Relaxed structures from a DFT study of interstitial H at the metastable form of the coincidence interface of Al-terminated θ-CuAl2(001) with Ta-terminated WC-type TaN(0001)

They can include metastable forms and reference structures, such as a clean host or a free molecule. Learned potentials proposed many of the starting structures, and made any amorphous part.

A periodic cell (Al62Cu31HN45Ta60), relaxed in r2SCAN with the first 48 atoms held:
199
Lattice="6.0007 6.0007 0 -12.0015 6.0007 0 -0.606 -0.1212 23.9864" pbc="T T T"
Cu -1.66 2.664 0.039
Cu 0.031 4.351 0.043
Al -8.391 5.079 0.221
Al -3.814 6.517 0.208
Al -0.982 6.486 0.233
Al 1.763 6.913 0.218
Al -7.09 9.76 0.18
Al -3.794 3.675 0.252
Al -6.525 7.131 0.318
Al -4.448 9.22 0.32
Al 0.665 2.027 0.424
Al 2.387 4.179 0.419
Al 4.504 6.298 0.414
Al -0.2 8.895 1.339
N -9.244 5.205 20.308
N -4.458 6.418 20.344
N -7.236 7.208 20.335
N -5.248 9.198 20.336
N -0.849 2.811 20.407
N -3.647 3.6 20.357
N -6.449 4.395 20.377
N 1.171 4.793 20.398
N -1.64 5.608 20.356
N -12.043 5.995 20.354
N 3.167 6.791 20.399
N 0.359 7.603 20.383
N -10.034 8.004 20.353
N -2.434 8.411 20.378
N -8.046 10.007 20.364
Ta -4.007 1.992 21.831
Ta -2.058 4.021 21.84
Ta -4.83 4.807 21.794
Ta -7.667 5.622 21.779
Ta -0.032 5.969 21.827
Ta -10.415 6.375 21.762
Ta -2.847 6.792 21.793
Ta -8.406 8.381 21.798
Ta -3.663 9.628 21.781
Ta -6.42 10.367 21.802
Ta -1.217 1.165 21.878
Ta 0.796 3.179 21.876
Ta 2.786 5.175 21.927
Ta -5.641 7.603 21.858
Ta -0.816 8.777 21.917
Cu -6.507 4.689 23.848
Cu -2.725 8.471 23.845
Cu -11.469 5.581 23.948
Cu -9.609 7.434 23.943
Cu -5.789 10.901 1.937
Cu -2.832 2.007 1.964
Cu -5.295 5.335 2.045
Cu 0.645 5.533 1.981
Cu -8.252 8.465 1.957
Cu -2.605 8.039 2.063
Al -1.306 3.974 2.453
Al -9.689 6.341 2.541
Al -0.562 1.181 3.009
Al 1.469 3.234 3.029
Al -7.715 4.392 3.213
Al -4.544 9.188 3.246
Al -3.228 5.972 3.334
Al -6.501 7.252 3.258
Al -7.663 10.331 3.342
Al -4.544 3.222 3.361
Al 2.5 6.179 3.398
Al -0.505 7.293 3.401
Cu -2.479 2.288 4.325
Cu 0.405 5.19 4.341
Cu -8.62 8.132 4.31
Cu -5.496 11.262 4.297
Cu -5.553 5.25 4.388
Cu -2.553 8.25 4.449
Al -0.442 3.167 5.527
Al 4.439 6.201 5.548
Al -10.624 7.241 5.532
Al -4.583 7.284 5.523
Al -6.582 9.159 5.487
Al -6.543 3.221 5.582
Al 2.447 4.224 5.592
Al -3.423 4.309 5.629
Al -7.641 6.127 5.601
Al 1.393 7.316 5.64
Al -3.513 10.278 5.608
Al -1.627 6.245 5.698
Cu -2.474 2.218 6.702
Cu -5.483 5.251 6.738
Cu -8.636 8.169 6.743
Cu -5.592 11.241 6.734
Cu 0.434 5.234 6.751
Cu -2.614 8.312 6.974
Al -5.007 8.944 7.627
Al -7.719 10.264 7.821
Al -4.479 3.224 7.914
Al -0.483 7.42 7.869
Al -7.282 4.194 8.046
Al -1.55 4.231 7.981
Al -9.532 6.141 8.011
Al -3.452 6.261 8.018
Al -6.723 7.037 8.041
Al 2.4 6.223 8.057
Al -0.428 1.185 8.162
Al 1.384 3.311 8.153
Cu -2.523 2.227 9.029
Cu -5.307 5.185 9.129
Cu 0.177 5.522 9.132
Cu -3.347 9.742 9.091
Cu -5.61 10.888 9.114
Cu -8.546 8.278 9.19
Al -7.811 10.138 10.709
Al -0.9 2.832 10.786
Al -3.697 3.579 10.756
Al -9.27 5.398 10.811
Al -1.63 5.556 10.806
Al -4.349 6.445 10.845
Al -7.085 7.081 10.77
Al 0.373 7.496 10.765
Al -10.311 7.887 10.782
Al -5.146 9.114 10.771
Al -6.629 4.329 10.854
Al 1.39 4.601 10.865
Al 3.177 6.765 10.866
Al -2.392 8.332 10.852
Cu -0.236 0.248 10.956
H -4.796 10.777 12.207
Ta -4.048 1.985 13.094
Ta 0.755 3.192 13.108
Ta -2.045 3.99 13.088
Ta -4.835 4.785 13.108
Ta 2.779 5.19 13.106
Ta -7.628 5.6 13.087
Ta -0.026 5.975 13.132
Ta -10.429 6.424 13.13
Ta -2.82 6.778 13.117
Ta -5.623 7.592 13.082
Ta -8.437 8.403 13.066
Ta -0.822 8.777 13.103
Ta -3.6 9.579 13.133
Ta -6.446 10.39 13.122
Ta -1.25 1.21 13.159
N -0.852 2.812 14.593
N -3.651 3.598 14.573
N -6.444 4.398 14.567
N 1.166 4.794 14.585
N -9.242 5.207 14.572
N -1.637 5.599 14.581
N -12.052 6.008 14.584
N -4.441 6.402 14.57
N 3.149 6.8 14.591
N -7.244 7.213 14.551
N 0.356 7.59 14.583
N -10.04 8.014 14.568
N -2.433 8.395 14.572
N -5.236 9.206 14.567
N -8.04 9.998 14.564
Ta -1.243 1.2 16.032
Ta -4.041 1.995 16.022
Ta 0.761 3.201 16.026
Ta -2.041 3.998 16.021
Ta -4.838 4.796 16.011
Ta 2.761 5.198 16.027
Ta -7.636 5.6 16.002
Ta -0.037 5.995 16.025
Ta -10.44 6.403 16.012
Ta -2.837 6.795 16.016
Ta -5.637 7.599 16.002
Ta -8.436 8.4 16.001
Ta -0.835 8.796 16.018
Ta -3.635 9.598 16.009
Ta -6.439 10.4 16.012
N -0.842 2.803 17.486
N -3.642 3.598 17.474
N -6.441 4.397 17.464
N 1.161 4.8 17.486
N -9.24 5.202 17.451
N -1.639 5.6 17.475
N -12.046 6.004 17.467
N -4.442 6.401 17.462
N 3.158 6.8 17.487
N -7.24 7.203 17.452
N 0.36 7.601 17.48
N -10.042 8.008 17.463
N -2.436 8.401 17.467
N -5.241 9.201 17.456
N -8.044 10.004 17.466
Ta -1.24 1.201 18.947
Ta -4.039 1.995 18.937
Ta 0.761 3.2 18.944
Ta -2.039 3.998 18.932
Ta -4.84 4.797 18.918
Ta 2.762 5.199 18.947
Ta -7.636 5.597 18.901
Ta -0.035 5.999 18.937
Ta -10.441 6.402 18.902
Ta -2.837 6.8 18.918
Ta -5.638 7.6 18.91
Ta -8.438 8.401 18.91
Ta -0.837 8.798 18.94
Ta -3.635 9.598 18.904
Ta -6.441 10.4 18.913

A periodic cell (Al62Cu31HN45Ta60), relaxed in r2SCAN with the first 48 atoms held:
199
Lattice="6.0007 6.0007 0 -12.0015 6.0007 0 -0.606 -0.1212 23.9864" pbc="T T T"
Cu -1.66 2.664 0.039
Cu 0.031 4.351 0.043
Al -8.391 5.079 0.221
Al -3.814 6.517 0.208
Al -0.982 6.486 0.233
Al 1.763 6.913 0.218
Al -7.09 9.76 0.18
Al -3.794 3.675 0.252
Al -6.525 7.131 0.318
Al -4.448 9.22 0.32
Al 0.665 2.027 0.424
Al 2.387 4.179 0.419
Al 4.504 6.298 0.414
Al -0.2 8.895 1.339
N -9.244 5.205 20.308
N -4.458 6.418 20.344
N -7.236 7.208 20.335
N -5.248 9.198 20.336
N -0.849 2.811 20.407
N -3.647 3.6 20.357
N -6.449 4.395 20.377
N 1.171 4.793 20.398
N -1.64 5.608 20.356
N -12.043 5.995 20.354
N 3.167 6.791 20.399
N 0.359 7.603 20.383
N -10.034 8.004 20.353
N -2.434 8.411 20.378
N -8.046 10.007 20.364
Ta -4.007 1.992 21.831
Ta -2.058 4.021 21.84
Ta -4.83 4.807 21.794
Ta -7.667 5.622 21.779
Ta -0.032 5.969 21.827
Ta -10.415 6.375 21.762
Ta -2.847 6.792 21.793
Ta -8.406 8.381 21.798
Ta -3.663 9.628 21.781
Ta -6.42 10.367 21.802
Ta -1.217 1.165 21.878
Ta 0.796 3.179 21.876
Ta 2.786 5.175 21.927
Ta -5.641 7.603 21.858
Ta -0.816 8.777 21.917
Cu -6.507 4.689 23.848
Cu -2.725 8.471 23.845
Cu -11.469 5.581 23.948
Cu -9.609 7.434 23.943
Cu -5.801 10.916 1.932
Cu -2.839 2.019 1.96
Cu -5.317 5.34 2.042
Cu 0.632 5.539 1.979
Cu -8.261 8.475 1.955
Cu -2.613 8.065 2.058
Al -1.337 4.007 2.457
Al -9.699 6.353 2.542
Al -0.571 1.202 3.002
Al 1.454 3.248 3.025
Al -7.716 4.411 3.21
Al -6.509 7.262 3.248
Al -4.553 9.209 3.236
Al -3.25 5.996 3.317
Al -7.683 10.356 3.328
Al -4.553 3.231 3.359
Al 2.484 6.199 3.391
Al -0.515 7.303 3.397
Cu -2.492 2.301 4.319
Cu 0.398 5.21 4.339
Cu -8.623 8.15 4.305
Cu -5.509 11.282 4.283
Cu -5.562 5.267 4.385
Cu -2.562 8.279 4.434
Al -0.449 3.177 5.479
Al 4.426 6.227 5.542
Al -10.622 7.256 5.518
Al -4.594 7.309 5.494
Al -6.594 9.187 5.464
Al -6.546 3.242 5.575
Al 2.436 4.243 5.584
Al -3.437 4.328 5.601
Al -7.639 6.149 5.603
Al 1.388 7.332 5.634
Al -3.518 10.312 5.589
Al -1.646 6.266 5.67
Cu -2.486 2.266 6.704
Cu 0.403 5.25 6.747
Cu -5.468 5.269 6.745
Cu -8.64 8.189 6.737
Cu -5.6 11.277 6.721
Cu -2.603 8.336 6.948
Al -5.025 8.997 7.591
Al -7.714 10.283 7.815
Al -4.507 3.229 7.926
Al -0.47 7.436 7.857
Al -7.307 4.221 8.023
Al -1.462 4.178 7.996
Al -9.531 6.146 8.026
Al 2.423 6.242 8.032
Al -3.656 6.469 8.046
Al -6.722 7.063 8.042
Al -0.426 1.207 8.163
Al 1.405 3.329 8.161
H -2.482 5.393 8.657
Cu -2.53 2.24 9.036
Cu 0.255 5.546 9.127
Cu -3.345 9.692 9.094
Cu -5.596 10.898 9.097
Cu -5.369 5.184 9.15
Cu -8.539 8.302 9.175
Al -7.817 10.137 10.723
Al -0.884 2.821 10.784
Al -3.715 3.59 10.76
Al -6.713 4.324 10.846
Al -1.568 5.54 10.846
Al -7.136 7.06 10.772
Al 0.379 7.495 10.765
Al -10.273 7.884 10.797
Al -5.171 9.173 10.828
Al 1.402 4.598 10.874
Al -9.411 5.321 10.866
Al -4.391 6.461 10.855
Al 3.196 6.754 10.864
Al -2.395 8.278 10.851
Cu -0.165 0.2 10.984
Ta -4.043 1.983 13.092
Ta 0.762 3.189 13.111
Ta -2.04 3.985 13.097
Ta -4.84 4.779 13.11
Ta 2.79 5.189 13.109
Ta -7.644 5.595 13.088
Ta -0.016 5.975 13.144
Ta -10.434 6.402 13.141
Ta -2.825 6.773 13.124
Ta -5.631 7.592 13.081
Ta -8.433 8.405 13.075
Ta -0.826 8.771 13.103
Ta -3.617 9.588 13.137
Ta -6.413 10.396 13.116
Ta -1.238 1.205 13.159
N -0.846 2.809 14.596
N -3.65 3.597 14.574
N -6.447 4.395 14.567
N 1.172 4.792 14.589
N -9.243 5.201 14.58
N -1.634 5.596 14.583
N -12.048 6.005 14.587
N -4.444 6.397 14.57
N 3.155 6.798 14.591
N -7.245 7.211 14.554
N 0.359 7.59 14.585
N -10.036 8.013 14.575
N -2.431 8.387 14.579
N -5.234 9.202 14.572
N -8.033 9.998 14.569
Ta -1.24 1.199 16.033
Ta -4.039 1.994 16.023
Ta 0.764 3.199 16.029
Ta -2.039 3.995 16.023
Ta -4.839 4.793 16.011
Ta 2.765 5.196 16.029
Ta -7.636 5.597 16.004
Ta -0.034 5.993 16.028
Ta -10.438 6.401 16.016
Ta -2.836 6.792 16.018
Ta -5.637 7.596 16.003
Ta -8.435 8.399 16.004
Ta -0.835 8.793 16.019
Ta -3.634 9.595 16.011
Ta -6.436 10.398 16.013
N -0.841 2.802 17.487
N -3.641 3.597 17.474
N -6.44 4.395 17.466
N 1.163 4.799 17.488
N -9.238 5.2 17.454
N -1.638 5.598 17.477
N -12.045 6.003 17.47
N -4.442 6.399 17.463
N 3.159 6.8 17.488
N -7.239 7.201 17.454
N 0.361 7.6 17.481
N -10.041 8.007 17.466
N -2.435 8.398 17.469
N -5.24 9.199 17.458
N -8.043 10.003 17.468
Ta -1.239 1.2 18.947
Ta -4.039 1.995 18.937
Ta 0.761 3.199 18.945
Ta -2.038 3.997 18.933
Ta -4.84 4.796 18.918
Ta 2.763 5.198 18.948
Ta -7.636 5.596 18.902
Ta -0.034 5.998 18.938
Ta -10.44 6.401 18.903
Ta -2.836 6.799 18.919
Ta -5.638 7.598 18.91
Ta -8.438 8.401 18.911
Ta -0.836 8.797 18.941
Ta -3.635 9.597 18.905
Ta -6.44 10.399 18.914

A periodic cell (Al62Cu31HN45Ta60), relaxed in r2SCAN with the first 48 atoms held:
199
Lattice="6.0007 6.0007 0 -12.0015 6.0007 0 -0.606 -0.1212 23.9864" pbc="T T T"
Cu -1.66 2.664 0.039
Cu 0.031 4.351 0.043
Al -8.391 5.079 0.221
Al -3.814 6.517 0.208
Al -0.982 6.486 0.233
Al 1.763 6.913 0.218
Al -7.09 9.76 0.18
Al -3.794 3.675 0.252
Al -6.525 7.131 0.318
Al -4.448 9.22 0.32
Al 0.665 2.027 0.424
Al 2.387 4.179 0.419
Al 4.504 6.298 0.414
Al -0.2 8.895 1.339
N -9.244 5.205 20.308
N -4.458 6.418 20.344
N -7.236 7.208 20.335
N -5.248 9.198 20.336
N -0.849 2.811 20.407
N -3.647 3.6 20.357
N -6.449 4.395 20.377
N 1.171 4.793 20.398
N -1.64 5.608 20.356
N -12.043 5.995 20.354
N 3.167 6.791 20.399
N 0.359 7.603 20.383
N -10.034 8.004 20.353
N -2.434 8.411 20.378
N -8.046 10.007 20.364
Ta -4.007 1.992 21.831
Ta -2.058 4.021 21.84
Ta -4.83 4.807 21.794
Ta -7.667 5.622 21.779
Ta -0.032 5.969 21.827
Ta -10.415 6.375 21.762
Ta -2.847 6.792 21.793
Ta -8.406 8.381 21.798
Ta -3.663 9.628 21.781
Ta -6.42 10.367 21.802
Ta -1.217 1.165 21.878
Ta 0.796 3.179 21.876
Ta 2.786 5.175 21.927
Ta -5.641 7.603 21.858
Ta -0.816 8.777 21.917
Cu -6.507 4.689 23.848
Cu -2.725 8.471 23.845
Cu -11.469 5.581 23.948
Cu -9.609 7.434 23.943
Cu -5.782 10.894 1.932
Cu -2.828 2 1.962
Cu -5.283 5.327 2.043
Cu 0.646 5.528 1.98
Cu -8.241 8.458 1.952
Cu -2.598 8.032 2.061
Al -1.304 3.969 2.454
Al -9.683 6.337 2.539
Al -0.554 1.177 3.004
Al 1.476 3.227 3.024
Al -7.709 4.387 3.215
Al -4.537 9.181 3.241
Al -3.218 5.963 3.331
Al -6.489 7.243 3.252
Al -7.659 10.328 3.33
Al -4.538 3.213 3.357
Al 2.502 6.172 3.393
Al -0.499 7.286 3.399
Cu -2.475 2.276 4.321
Cu 0.408 5.181 4.338
Cu -8.608 8.125 4.298
Cu -5.487 11.258 4.286
Cu -5.543 5.242 4.386
Cu -2.546 8.242 4.446
Al -0.435 3.153 5.518
Al 4.444 6.191 5.535
Al -10.609 7.235 5.524
Al -4.576 7.274 5.516
Al -6.568 9.156 5.466
Al -6.533 3.211 5.577
Al 2.449 4.214 5.581
Al -3.417 4.295 5.624
Al -7.627 6.118 5.597
Al 1.398 7.3 5.638
Al -3.502 10.272 5.603
Al -1.626 6.235 5.695
Cu -2.466 2.203 6.695
Cu -5.469 5.236 6.738
Cu 0.435 5.219 6.747
Cu -8.617 8.163 6.721
Cu -5.58 11.239 6.715
Cu -2.606 8.305 6.966
Al -5.012 8.927 7.611
Al -7.721 10.285 7.792
Al -4.48 3.2 7.903
Al -0.486 7.401 7.872
Al -7.272 4.185 8.038
Al -1.562 4.223 7.961
Al -9.515 6.142 8.021
Al -3.453 6.27 8.025
Al 1.388 3.301 8.144
Al 2.378 6.22 8.075
Al -6.708 7.006 8.051
Al -0.42 1.178 8.165
Cu -2.524 2.219 9.021
Cu -5.285 5.154 9.135
Cu 0.151 5.494 9.135
Cu -8.509 8.301 9.14
Cu -3.342 9.725 9.061
Cu -5.6 10.866 9.069
Al -0.895 2.888 10.732
Al -3.705 3.582 10.749
Al -10.223 7.89 10.741
Al -7.835 10.112 10.718
Al -6.655 4.344 10.849
Al -1.661 5.582 10.805
Al -4.385 6.478 10.842
Al -7.14 7.085 10.777
Al 0.375 7.495 10.756
Al -5.154 9.185 10.824
Al 1.395 4.625 10.863
Al -9.384 5.309 10.863
Al 3.218 6.768 10.864
Al -2.406 8.345 10.861
Cu -0.175 0.111 10.966
H 0.362 1.553 12.31
Ta -4.054 1.985 13.088
Ta 0.764 3.22 13.116
Ta -2.051 3.995 13.081
Ta -4.84 4.788 13.107
Ta 2.782 5.19 13.106
Ta -7.636 5.599 13.086
Ta -0.033 5.982 13.127
Ta -10.407 6.382 13.143
Ta -2.829 6.784 13.118
Ta -5.632 7.6 13.082
Ta -8.431 8.408 13.079
Ta -0.828 8.78 13.103
Ta -3.62 9.59 13.143
Ta -6.417 10.394 13.116
Ta -1.278 1.2 13.166
N -0.852 2.815 14.591
N -3.653 3.599 14.569
N -6.446 4.399 14.567
N 1.164 4.796 14.582
N -9.242 5.207 14.58
N -1.641 5.601 14.578
N -12.048 6.006 14.585
N -4.445 6.403 14.57
N 3.146 6.801 14.591
N -7.245 7.213 14.556
N 0.352 7.592 14.582
N -10.039 8.015 14.574
N -2.433 8.393 14.58
N -5.238 9.206 14.574
N -8.037 10.002 14.569
Ta -1.243 1.201 16.033
Ta -4.043 1.997 16.021
Ta 0.76 3.202 16.028
Ta -2.043 3.998 16.019
Ta -4.84 4.796 16.01
Ta 2.762 5.198 16.028
Ta -7.636 5.601 16.005
Ta -0.038 5.996 16.024
Ta -10.439 6.403 16.018
Ta -2.838 6.796 16.017
Ta -5.638 7.599 16.005
Ta -8.437 8.402 16.005
Ta -0.837 8.796 16.019
Ta -3.636 9.598 16.013
Ta -6.438 10.401 16.014
N -0.843 2.804 17.484
N -3.643 3.598 17.472
N -6.441 4.397 17.465
N 1.16 4.801 17.486
N -9.239 5.202 17.454
N -1.64 5.6 17.474
N -12.047 6.006 17.469
N -4.443 6.401 17.462
N 3.157 6.801 17.486
N -7.24 7.204 17.454
N 0.359 7.601 17.479
N -10.043 8.009 17.465
N -2.436 8.4 17.469
N -5.242 9.201 17.459
N -8.045 10.006 17.468
Ta -1.24 1.201 18.947
Ta -4.04 1.996 18.936
Ta 0.76 3.2 18.945
Ta -2.039 3.998 18.932
Ta -4.84 4.797 18.917
Ta 2.762 5.199 18.948
Ta -7.636 5.597 18.902
Ta -0.036 5.999 18.937
Ta -10.441 6.402 18.903
Ta -2.837 6.8 18.919
Ta -5.639 7.599 18.91
Ta -8.439 8.402 18.912
Ta -0.837 8.798 18.941
Ta -3.636 9.598 18.905
Ta -6.441 10.401 18.915

A slab (Al62Cu31HN45Ta60), relaxed in r2SCAN with the first 48 atoms held:
199
Lattice="6.0007 6.0007 0 -12.0015 6.0007 0 0 0 35.87" pbc="T T F"
N 1.967 2.003 13.746
N -9.244 5.205 13.701
N -1.64 5.608 13.749
N 5.959 5.995 13.748
N -4.458 6.418 13.737
N -7.236 7.208 13.728
N -5.248 9.198 13.729
N -0.849 2.811 13.8
N -3.647 3.6 13.75
N 3.955 4.006 13.758
N -6.449 4.395 13.77
N 1.171 4.793 13.791
N 3.167 6.791 13.792
N 0.359 7.603 13.777
N -2.434 8.411 13.771
Ta -2.058 4.021 15.233
Ta -4.83 4.807 15.187
Ta -7.667 5.622 15.172
Ta -0.032 5.969 15.22
Ta -10.415 6.375 15.155
Ta -2.847 6.792 15.186
Ta 1.994 7.993 15.224
Ta -8.406 8.381 15.191
Ta -3.663 9.628 15.174
Ta -6.42 10.367 15.196
Ta -1.217 1.165 15.271
Ta 0.796 3.179 15.269
Ta 2.786 5.175 15.32
Ta -5.641 7.603 15.251
Ta -0.816 8.777 15.311
Cu -6.507 4.689 17.241
Cu -2.725 8.471 17.238
Cu -9.609 7.434 17.337
Cu -5.468 11.582 17.341
Cu -2.266 2.542 17.418
Cu -0.575 4.23 17.422
Al -4.4 3.554 17.631
Al -8.997 4.958 17.6
Al -4.42 6.395 17.588
Al -1.588 6.365 17.612
Al 1.157 6.792 17.597
Al -7.696 9.639 17.56
Al -7.13 7.01 17.697
Al -5.054 9.099 17.7
Al 0.059 1.906 17.804
Al 1.781 4.058 17.799
Al 3.898 6.176 17.794
Al -0.806 8.773 18.719
H -4.823 10.784 5.4
Ta -1.251 1.213 6.517
Ta 0.764 3.198 6.517
Ta -2.039 4.006 6.513
Ta -4.836 4.797 6.507
Ta 2.764 5.199 6.518
Ta -7.629 5.605 6.505
Ta -0.041 6.003 6.508
Ta -10.445 6.401 6.497
Ta -2.844 6.809 6.508
Ta -5.644 7.59 6.505
Ta 1.956 8.001 6.514
Ta -8.441 8.402 6.51
Ta -0.848 8.808 6.509
Ta -3.644 9.606 6.493
Ta -6.44 10.406 6.498
N 1.955 2.012 7.976
N -0.842 2.805 7.99
N -3.641 3.601 7.986
N 3.95 4.007 7.978
N -6.441 4.401 7.981
N 1.158 4.804 7.988
N -9.245 5.206 7.97
N -1.641 5.603 7.985
N 5.953 6.009 7.979
N -4.441 6.402 7.981
N 3.157 6.804 7.991
N -7.245 7.207 7.978
N 0.359 7.603 7.986
N -2.439 8.401 7.976
N -5.245 9.206 7.971
Ta -1.238 1.199 9.418
Ta 0.762 3.201 9.417
Ta -2.036 3.998 9.415
Ta -4.836 4.796 9.407
Ta 2.762 5.2 9.418
Ta -7.638 5.598 9.398
Ta -0.036 5.998 9.414
Ta -10.44 6.402 9.396
Ta -2.835 6.798 9.405
Ta -5.637 7.6 9.399
Ta 1.964 7.997 9.416
Ta -8.44 8.402 9.402
Ta -0.835 8.797 9.409
Ta -3.637 9.599 9.393
Ta -6.441 10.402 9.399
N -9.242 5.202 10.845
N 1.957 2.006 10.86
N -0.841 2.802 10.88
N -3.64 3.599 10.871
N 3.957 4.006 10.864
N -6.44 4.397 10.862
N 1.161 4.802 10.88
N -1.638 5.602 10.87
N 5.956 6.004 10.859
N -4.441 6.402 10.859
N 3.16 6.801 10.882
N -7.241 7.203 10.852
N 0.36 7.602 10.875
N -2.437 8.403 10.861
N -5.242 9.203 10.851
Ta -1.239 1.201 12.338
Ta 0.761 3.2 12.337
Ta -2.037 3.999 12.325
Ta -4.84 4.798 12.311
Ta 2.763 5.2 12.34
Ta -7.637 5.597 12.295
Ta -0.035 6 12.329
Ta -10.441 6.402 12.293
Ta -2.836 6.801 12.31
Ta -5.639 7.6 12.303
Ta 1.962 7.997 12.33
Ta -8.439 8.402 12.305
Ta -0.837 8.799 12.333
Ta -3.636 9.598 12.294
Ta -6.441 10.401 12.305
Cu -3.44 1.901 19.334
Cu -8.817 8.332 19.334
Cu -6.383 10.773 19.312
Cu -5.938 5.184 19.446
Cu 0.029 5.397 19.354
Cu -3.204 7.895 19.446
Al -1.933 3.878 19.857
Al -10.264 6.224 19.893
Al -1.143 1.065 20.355
Al 0.888 3.113 20.382
Al -8.298 4.273 20.608
Al -5.141 9.048 20.624
Al -5.157 3.085 20.741
Al 3.762 4.205 20.726
Al -3.872 5.841 20.712
Al 1.913 6.04 20.724
Al -7.065 7.112 20.653
Al -1.115 7.138 20.757
Cu -3.069 2.146 21.678
Cu -0.176 5.061 21.72
Cu -9.177 8.038 21.674
Cu -6.058 11.155 21.651
Cu -6.132 5.099 21.826
Cu -3.147 8.105 21.818
Al 0.826 1.16 22.883
Al -1.071 3.049 22.892
Al 1.882 4.123 22.932
Al 3.865 6.082 22.91
Al -7.063 9.035 22.9
Al -4.057 10.192 22.936
Al -4.06 4.171 23.006
Al -8.175 6.047 23
Al -2.196 6.052 23.029
Al -5.169 7.102 22.986
Al 0.798 7.158 22.967
Al -1.131 9.092 23.01
Cu -3.107 2.088 24.089
Cu -9.137 8.107 24.095
Cu -6.119 11.13 24.067
Cu -0.146 5.11 24.158
Cu -3.161 8.104 24.23
Cu -6.145 5.095 24.279
Al -5.244 9.08 25.147
Al -5.148 3.004 25.191
Al 3.831 4.137 25.19
Al -2.165 4.156 25.23
Al 1.896 6.047 25.236
Al -10.055 6.069 25.246
Al -1.065 1.146 25.271
Al 0.804 3.051 25.268
Al -7.128 7.138 25.307
Al -1.132 7.145 25.321
Al -8.222 4.123 25.442
Al -4.112 6.033 25.419
Cu -6.139 11.016 26.529
Cu -3.2 2.019 26.59
Cu -3.43 8.12 26.637
Cu -9.088 8.169 26.621
Cu -0.092 5.197 26.746
Cu -6.121 4.804 26.78
Al -1.131 3.01 27.512
Al -3.738 4.163 27.455
Al 0.333 7.83 27.503
Al 0.898 1.002 27.587
Al -8.126 6.076 27.594
Al -6.13 8.529 27.595
Cu 4.451 6.591 27.724
Al -4.117 10.373 27.718
Al -2.152 6.328 27.787
Al 1.381 3.577 27.931
Al 3.954 4.192 27.942
Al 2.105 6.078 28.015
Al -1.687 9.321 28.12
Al -4.871 6.337 28.216
Al -3.761 8.318 29.364
